Relaxed structures: Im-3m Li(100) on Pm-3m MgAg(100)

8 cells of Li(100) on 9 of MgAg(100), with [011] along [010]; the film is strained by +0.3% and +0.3% in the plane and −0.4% along its normal. The learned potential PET-MAD placed the film on the substrate, for up to three pairs of terminations. DFT then relaxed up to 6 Å on each side of the interface, with the rest of the substrate held and the rest of the film rigid, and the same atoms of each slab alone.

The interface (Ag36Li56Mg36), relaxed in r2SCAN+rVV10:
128
Lattice="9.8574 0 0 0 9.8574 0 0 0 36" pbc="T T F"
Mg -0.001 0 6.55
Mg 3.285 0 6.55
Mg 6.571 0 6.55
Mg -0.001 3.285 6.55
Mg 3.285 3.285 6.55
Mg 6.571 3.285 6.55
Mg -0.001 6.571 6.55
Mg 3.285 6.571 6.55
Mg 6.571 6.571 6.55
Ag 1.643 1.644 8.095
Ag 4.929 1.644 8.095
Ag 8.215 1.644 8.095
Ag 1.643 4.93 8.095
Ag 4.929 4.93 8.095
Ag 8.215 4.93 8.095
Ag 1.643 8.215 8.095
Ag 4.929 8.215 8.095
Ag 8.215 8.215 8.095
Mg 0 0 9.764
Mg 3.286 0 9.764
Mg 6.572 0 9.764
Mg 0 3.285 9.764
Mg 3.286 3.285 9.764
Mg 6.572 3.285 9.764
Mg 0 6.571 9.764
Mg 3.286 6.571 9.764
Mg 6.572 6.571 9.764
Ag 1.643 1.643 11.363
Ag 4.929 1.643 11.363
Ag 8.214 1.643 11.363
Ag 1.643 4.929 11.363
Ag 4.929 4.929 11.363
Ag 8.214 4.929 11.363
Ag 1.643 8.214 11.363
Ag 4.929 8.214 11.363
Ag 8.214 8.214 11.363
Mg 0 0 13.005
Mg 3.286 0 13.005
Mg 6.572 0 13.005
Mg 0 3.286 13.005
Mg 3.286 3.286 13.005
Mg 6.572 3.286 13.005
Mg 0 6.572 13.005
Mg 3.286 6.572 13.005
Mg 6.572 6.572 13.005
Ag 1.643 1.643 14.616
Ag 4.938 1.657 14.634
Ag 8.203 1.653 14.63
Ag 1.633 4.94 14.63
Ag 4.935 4.919 14.63
Ag 8.217 4.924 14.635
Ag 1.627 8.204 14.633
Ag 4.937 8.208 14.614
Ag 8.223 8.208 14.63
Mg 3.292 6.563 16.246
Mg 3.29 9.85 16.213
Mg 6.583 9.852 16.249
Mg 9.841 0.012 16.252
Mg -0.001 3.288 16.266
Mg 3.273 3.301 16.253
Mg 6.579 3.299 16.3
Mg 6.584 6.559 16.266
Mg 9.842 6.562 16.299
Ag 1.672 1.611 17.823
Ag 4.906 1.628 17.843
Ag 1.652 8.232 17.844
Ag 4.922 8.224 17.823
Ag 8.213 1.626 17.919
Ag 1.664 4.936 17.917
Ag 4.893 4.94 17.914
Ag 8.228 4.911 17.94
Ag 8.206 8.247 17.915
Li 0.086 3.208 19.219
Li 6.521 6.623 19.211
Li 6.476 0.051 19.288
Li 3.333 3.197 19.306
Li 3.237 6.671 19.287
Li 0.089 9.808 19.306
Li 3.292 9.849 19.268
Li 6.498 3.24 19.409
Li 0.042 6.635 19.416
Li 8.216 4.907 20.771
Li 8.617 1.583 20.879
Li 1.711 4.535 20.883
Li 4.846 5.393 20.895
Li 7.76 8.297 20.893
Li 4.813 1.501 21.009
Li 1.786 8.329 21.008
Li 1.832 1.458 21.934
Li 4.74 8.41 21.981
Li 6.944 1.143 22.801
Li 4.452 3.643 22.775
Li 9.516 3.642 22.803
Li 2.156 6.209 22.806
Li 6.952 6.204 22.8
Li 9.508 8.706 22.777
Li 4.533 1.229 24.299
Li 9.462 1.229 24.299
Li 2.069 3.693 24.299
Li 6.997 3.693 24.299
Li 4.533 6.158 24.299
Li 9.462 6.158 24.299
Li 2.069 8.622 24.299
Li 6.997 8.622 24.299
Li 2.066 1.231 25.977
Li 6.995 1.231 25.977
Li 4.531 3.696 25.977
Li 9.459 3.696 25.977
Li 2.066 6.16 25.977
Li 6.995 6.16 25.977
Li 4.531 8.624 25.977
Li 9.459 8.624 25.977
Li 4.53 1.236 27.642
Li 9.458 1.236 27.642
Li 2.065 3.701 27.642
Li 6.994 3.701 27.642
Li 4.53 6.165 27.642
Li 9.458 6.165 27.642
Li 2.065 8.629 27.642
Li 6.994 8.629 27.642
Li 2.062 1.238 29.484
Li 6.99 1.238 29.484
Li 4.526 3.703 29.484
Li 9.455 3.703 29.484
Li 2.062 6.167 29.484
Li 6.99 6.167 29.484
Li 4.526 8.631 29.484
Li 9.455 8.631 29.484

The strained slab of Im-3m Li(100) alone (Li56), relaxed in r2SCAN+rVV10:
56
Lattice="9.8574 0 0 0 9.8574 0 0 0 24" pbc="T T F"
Li 2.07 1.231 6.633
Li 6.998 1.231 6.633
Li 4.534 3.695 6.633
Li 9.463 3.695 6.633
Li 2.07 6.159 6.633
Li 6.998 6.159 6.633
Li 4.534 8.624 6.633
Li 9.463 8.624 6.633
Li 4.535 1.23 8.502
Li 9.463 1.23 8.502
Li 2.07 3.694 8.502
Li 6.999 3.694 8.502
Li 4.535 6.158 8.502
Li 9.463 6.158 8.502
Li 2.07 8.623 8.502
Li 6.999 8.623 8.502
Li 2.071 1.228 10.238
Li 7 1.228 10.238
Li 4.536 3.692 10.238
Li 9.464 3.692 10.238
Li 2.071 6.157 10.238
Li 7 6.157 10.238
Li 4.536 8.621 10.238
Li 9.464 8.621 10.238
Li 4.537 1.226 12.001
Li 9.465 1.226 12.001
Li 2.072 3.691 12.001
Li 7.001 3.691 12.001
Li 4.537 6.155 12.001
Li 9.465 6.155 12.001
Li 2.072 8.619 12.001
Li 7.001 8.619 12.001
Li 2.07 1.229 13.679
Li 6.998 1.229 13.679
Li 4.534 3.693 13.679
Li 9.463 3.693 13.679
Li 2.07 6.157 13.679
Li 6.998 6.157 13.679
Li 4.534 8.622 13.679
Li 9.463 8.622 13.679
Li 4.533 1.234 15.344
Li 9.462 1.234 15.344
Li 2.069 3.698 15.344
Li 6.997 3.698 15.344
Li 4.533 6.162 15.344
Li 9.462 6.162 15.344
Li 2.069 8.627 15.344
Li 6.997 8.627 15.344
Li 2.065 1.236 17.186
Li 6.994 1.236 17.186
Li 4.529 3.7 17.186
Li 9.458 3.7 17.186
Li 2.065 6.164 17.186
Li 6.994 6.164 17.186
Li 4.529 8.629 17.186
Li 9.458 8.629 17.186

The interface (Ag36Li56Mg36), relaxed in r2SCAN+rVV10:
128
Lattice="9.8574 0 0 0 9.8574 0 0 0 38.4" pbc="T T F"
Ag 1.641 1.643 7.508
Ag 4.927 1.643 7.508
Ag 8.213 1.643 7.508
Ag 1.641 4.929 7.508
Ag 4.927 4.929 7.508
Ag 8.213 4.929 7.508
Ag 1.641 8.215 7.508
Ag 4.927 8.215 7.508
Ag 8.213 8.215 7.508
Mg 3.285 -0.001 9.053
Mg 6.57 -0.001 9.053
Mg 9.856 -0.001 9.053
Mg 3.285 3.285 9.053
Mg 6.57 3.285 9.053
Mg 9.856 3.285 9.053
Mg 3.285 6.571 9.053
Mg 6.57 6.571 9.053
Mg 9.856 6.571 9.053
Ag 1.641 1.644 10.718
Ag 4.927 1.644 10.718
Ag 8.213 1.644 10.718
Ag 1.641 4.93 10.718
Ag 4.927 4.93 10.718
Ag 8.213 4.93 10.718
Ag 1.641 8.215 10.718
Ag 4.927 8.215 10.718
Ag 8.213 8.215 10.718
Mg 0 0 12.334
Mg 3.286 0 12.334
Mg 6.572 0 12.334
Mg 0 3.286 12.334
Mg 3.286 3.286 12.334
Mg 6.572 3.286 12.334
Mg 0 6.572 12.334
Mg 3.286 6.572 12.334
Mg 6.572 6.572 12.334
Ag 1.643 1.643 13.977
Ag 4.929 1.643 13.977
Ag 8.214 1.643 13.977
Ag 1.643 4.929 13.977
Ag 4.929 4.929 13.977
Ag 8.214 4.929 13.977
Ag 1.643 8.214 13.977
Ag 4.929 8.214 13.977
Ag 8.214 8.214 13.977
Mg 0.002 0.002 15.624
Mg 3.282 3.282 15.592
Mg 6.579 3.28 15.605
Mg 9.853 3.271 15.611
Mg 3.281 6.579 15.606
Mg 6.581 6.582 15.613
Mg 9.85 6.583 15.618
Mg 6.582 9.849 15.619
Mg 3.273 9.852 15.611
Ag 1.645 1.643 17.247
Ag 4.911 1.619 17.201
Ag 1.62 4.912 17.199
Ag 4.921 4.92 17.183
Ag 8.245 4.904 17.239
Ag 4.904 8.244 17.246
Ag 8.228 1.633 17.268
Ag 1.635 8.229 17.268
Ag 8.244 8.244 17.288
Mg 6.552 6.548 18.747
Mg 3.304 3.305 18.786
Mg 6.536 3.281 18.788
Mg 3.28 6.534 18.79
Mg 0.035 0.033 18.938
Mg 3.281 0.018 18.913
Mg 6.532 0.025 18.861
Mg 0.018 3.281 18.907
Mg 0.025 6.53 18.859
Li 4.92 4.919 20.602
Li 8.151 4.945 20.647
Li 4.952 8.144 20.643
Li 8.128 8.125 20.581
Li 7.989 1.708 20.742
Li 1.829 1.835 20.73
Li 1.707 7.982 20.751
Li 4.947 1.773 21.011
Li 1.764 4.941 21.019
Li 0.052 0.046 22.001
Li 9.732 3.02 22.313
Li 3.04 9.744 22.296
Li 9.504 6.625 22.397
Li 6.625 9.515 22.388
Li 6.58 4.098 22.691
Li 4.092 6.579 22.688
Li 3.581 3.576 23.199
Li 6.871 6.876 23.727
Li 1.674 1.664 24.139
Li 7.033 1.788 24.06
Li 1.788 7.033 24.058
Li 9.264 4.5 24.338
Li 9.146 9.145 24.269
Li 4.499 9.257 24.337
Li 4.338 1.87 25.786
Li 9.266 1.87 25.786
Li 1.873 4.334 25.786
Li 6.802 4.334 25.786
Li 4.338 6.798 25.786
Li 9.266 6.798 25.786
Li 1.873 9.263 25.786
Li 6.802 9.263 25.786
Li 1.871 1.872 27.464
Li 6.8 1.872 27.464
Li 4.335 4.336 27.464
Li 9.264 4.336 27.464
Li 1.871 6.801 27.464
Li 6.8 6.801 27.464
Li 4.335 9.265 27.464
Li 9.264 9.265 27.464
Li 4.334 1.877 29.129
Li 9.263 1.877 29.129
Li 1.87 4.341 29.129
Li 6.799 4.341 29.129
Li 4.334 6.806 29.129
Li 9.263 6.806 29.129
Li 1.87 9.27 29.129
Li 6.799 9.27 29.129
Li 1.866 1.879 30.971
Li 6.795 1.879 30.971
Li 4.331 4.343 30.971
Li 9.259 4.343 30.971
Li 1.866 6.808 30.971
Li 6.795 6.808 30.971
Li 4.331 9.272 30.971
Li 9.259 9.272 30.971
